Relaxed crystal structures

Cd3ZnTe4 (P-43m), relaxed in r2SCAN+rVV10:
{"group": "P-43m", "cell": {"a": 6.406}, "sites": [["Cd", "3c", 0, 0.5, 0.5], ["Zn", "1a", 0, 0, 0], ["Te", "4e", 0.2393, 0.2393, 0.2393]]}

Cd11Zn4ZrTe16 (I-42m), relaxed in r2SCAN+rVV10:
{"group": "I-42m", "cell": {"a": 12.861, "c": 12.801}, "sites": [["Cd", "2a", 0, 0, 0], ["Cd", "4c", 0, 0.5, 0], ["Cd", "16j", 0.0001, 0.2512, 0.2498], ["Zn", "8i", 0.2478, 0.2478, 0.9997], ["Zr", "2b", 0, 0, 0.5], ["Te", "8i", 0.1294, 0.1294, 0.8793], ["Te", "8i", 0.1324, 0.1324, 0.38], ["Te", "16j", 0.1302, 0.3696, 0.1191]]}

Cd11Zn4TaTe16 (Cm), relaxed in r2SCAN+rVV10:
{"group": "Cm", "cell": {"a": 12.721, "b": 18.054, "c": 11.114, "beta": 124.75}, "sites": [["Cd", "2a", 0, 0, 0], ["Cd", "4b", 0.1183, 0.377, 0.7447], ["Cd", "4b", 0.1267, 0.1247, 0.7462], ["Cd", "4b", 0.2505, 0.2502, 0.4965], ["Cd", "4b", 0.3731, 0.3724, 0.2443], ["Cd", "4b", 0.3751, 0.1242, 0.2399], ["Zn", "2a", 0.2457, 0, 0.4912], ["Zn", "2a", 0.7515, 0, 0.5118], ["Zn", "4b", 0.4965, 0.2493, 0.9945], ["Ta", "2a", 0.5241, 0, 0.0157], ["Te", "2a", 0.2495, 0, 0.2554], ["Te", "2a", 0.4786, 0, 0.7406], ["Te", "2a", 0.7584, 0, 0.2753], ["Te", "2a", 0.9914, 0, 0.7416], ["Te", "4b", 0.1269, 0.1202, 0.4933], ["Te", "4b", 0.1267, 0.3798, 0.4967], ["Te", "4b", 0.2357, 0.2479, 0.2329], ["Te", "4b", 0.3747, 0.3693, 0.9928], ["Te", "4b", 0.3849, 0.1231, 0.9918], ["Te", "4b", 0.4985, 0.2509, 0.757]]}

Cd11Zn4IrTe16 (I-42m), relaxed in r2SCAN+rVV10:
{"group": "I-42m", "cell": {"a": 12.731, "c": 12.785}, "sites": [["Cd", "2a", 0, 0, 0], ["Cd", "4c", 0, 0.5, 0], ["Cd", "16j", 0.0006, 0.2473, 0.2516], ["Zn", "8i", 0.2467, 0.2467, 0.5003], ["Ir", "2b", 0, 0, 0.5], ["Te", "8i", 0.1218, 0.1218, 0.3876], ["Te", "8i", 0.1321, 0.1321, 0.8813], ["Te", "16j", 0.1304, 0.3692, 0.1208]]}

Cd12Zn3NiTe16 (Fmm2), relaxed in r2SCAN+rVV10:
{"group": "Fmm2", "cell": {"a": 18.043, "b": 18.225, "c": 12.708}, "sites": [["Cd", "8c", 0, 0.2464, 0], ["Cd", "8d", 0.2487, 0, 0.4991], ["Cd", "16e", 0.1242, 0.123, 0.2546], ["Cd", "16e", 0.1247, 0.1252, 0.7482], ["Zn", "4a", 0, 0, 0.9993], ["Zn", "8b", 0.25, 0.25, 0.0016], ["Ni", "4a", 0, 0, 0.5134], ["Te", "8c", 0, 0.118, 0.1208], ["Te", "8c", 0, 0.1217, 0.6146], ["Te", "8d", 0.1135, 0, 0.3878], ["Te", "8d", 0.12, 0, 0.8781], ["Te", "16e", 0.1306, 0.2496, 0.8797], ["Te", "16e", 0.2486, 0.1298, 0.1201]]}

Cd12Zn3PdTe16 (I-42m), relaxed in r2SCAN+rVV10:
{"group": "I-42m", "cell": {"a": 12.999, "c": 12.373}, "sites": [["Cd", "8i", 0.2392, 0.2392, 0.0002], ["Cd", "16j", 0.0016, 0.2481, 0.7384], ["Zn", "2a", 0, 0, 0], ["Zn", "4c", 0, 0.5, 0], ["Pd", "2b", 0, 0, 0.5], ["Te", "8i", 0.1147, 0.1147, 0.1289], ["Te", "8i", 0.1255, 0.1255, 0.6031], ["Te", "16j", 0.1162, 0.3763, 0.8792]]}

Cd11Zn4AuTe16 (I-42m), relaxed in r2SCAN+rVV10:
{"group": "I-42m", "cell": {"a": 12.835, "c": 12.635}, "sites": [["Cd", "2a", 0, 0, 0], ["Cd", "4c", 0, 0.5, 0], ["Cd", "16j", 0.0011, 0.2479, 0.255], ["Zn", "8i", 0.2485, 0.2485, 0.9989], ["Au", "2b", 0, 0, 0.5], ["Te", "8i", 0.1282, 0.1282, 0.3886], ["Te", "8i", 0.1293, 0.1293, 0.8776], ["Te", "16j", 0.1292, 0.3679, 0.1204]]}

Cd11Zn4NbTe16 (Fmm2), relaxed in r2SCAN+rVV10:
{"group": "Fmm2", "cell": {"a": 18.054, "b": 18.374, "c": 12.656}, "sites": [["Cd", "4a", 0, 0, 0], ["Cd", "8b", 0.25, 0.25, 0.0046], ["Cd", "16e", 0.1244, 0.1233, 0.2572], ["Cd", "16e", 0.125, 0.1258, 0.7485], ["Zn", "8c", 0, 0.2419, 0.9992], ["Zn", "8d", 0.2496, 0, 0.9999], ["Nb", "4a", 0, 0, 0.5232], ["Te", "8c", 0, 0.1268, 0.123], ["Te", "8c", 0, 0.1378, 0.6146], ["Te", "8d", 0.1241, 0, 0.3907], ["Te", "8d", 0.1302, 0, 0.8769], ["Te", "16e", 0.1204, 0.2489, 0.8805], ["Te", "16e", 0.2478, 0.1188, 0.1207]]}

Cd11Zn4PtTe16 (I-42m), relaxed in r2SCAN+rVV10:
{"group": "I-42m", "cell": {"a": 12.915, "c": 12.343}, "sites": [["Cd", "2a", 0, 0, 0], ["Cd", "4c", 0, 0.5, 0], ["Cd", "16j", 0.0008, 0.2447, 0.2657], ["Zn", "8i", 0.2418, 0.2418, 0.0029], ["Pt", "2b", 0, 0, 0.5], ["Te", "8i", 0.1271, 0.1271, 0.8723], ["Te", "8i", 0.1289, 0.1289, 0.4064], ["Te", "16j", 0.1246, 0.3638, 0.1233]]}

Cd11Zn4HfTe16 (I-42m), relaxed in r2SCAN+rVV10:
{"group": "I-42m", "cell": {"a": 12.849, "c": 12.791}, "sites": [["Cd", "2a", 0, 0, 0], ["Cd", "4c", 0, 0.5, 0], ["Cd", "16j", 0, 0.2506, 0.2504], ["Zn", "8i", 0.2481, 0.2481, 0.0001], ["Hf", "2b", 0, 0, 0.5], ["Te", "8i", 0.1304, 0.1304, 0.3824], ["Te", "8i", 0.1297, 0.1297, 0.8795], ["Te", "16j", 0.1299, 0.3693, 0.1195]]}

Cd12Zn3PdTe16 (Fmm2), relaxed in r2SCAN+rVV10:
{"group": "Fmm2", "cell": {"a": 18.086, "b": 18.29, "c": 12.705}, "sites": [["Cd", "8c", 0, 0.2444, 0.0012], ["Cd", "8d", 0.251, 0, 0.5], ["Cd", "16e", 0.1249, 0.1236, 0.2547], ["Cd", "16e", 0.1247, 0.126, 0.7488], ["Zn", "4a", 0, 0, 0.9994], ["Zn", "8b", 0.25, 0.25, 0.0019], ["Pd", "4a", 0, 0, 0.514], ["Te", "8c", 0, 0.1167, 0.1224], ["Te", "8c", 0, 0.1259, 0.6172], ["Te", "8d", 0.1171, 0, 0.3864], ["Te", "8d", 0.1191, 0, 0.8772], ["Te", "16e", 0.1305, 0.2498, 0.8808], ["Te", "16e", 0.2489, 0.1299, 0.1201]]}

Cd11Zn4PtTe16 (I-42m), relaxed in HSEsol:
{"group": "I-42m", "cell": {"a": 12.842, "c": 12.287}, "sites": [["Cd", "2a", 0, 0, 0], ["Cd", "4c", 0, 0.5, 0], ["Cd", "16j", 0.001, 0.2449, 0.265], ["Zn", "8i", 0.2419, 0.2419, 0.003], ["Pt", "2b", 0, 0, 0.5], ["Te", "8i", 0.1268, 0.1268, 0.8722], ["Te", "8i", 0.1286, 0.1286, 0.4061], ["Te", "16j", 0.1246, 0.3645, 0.1235]]}
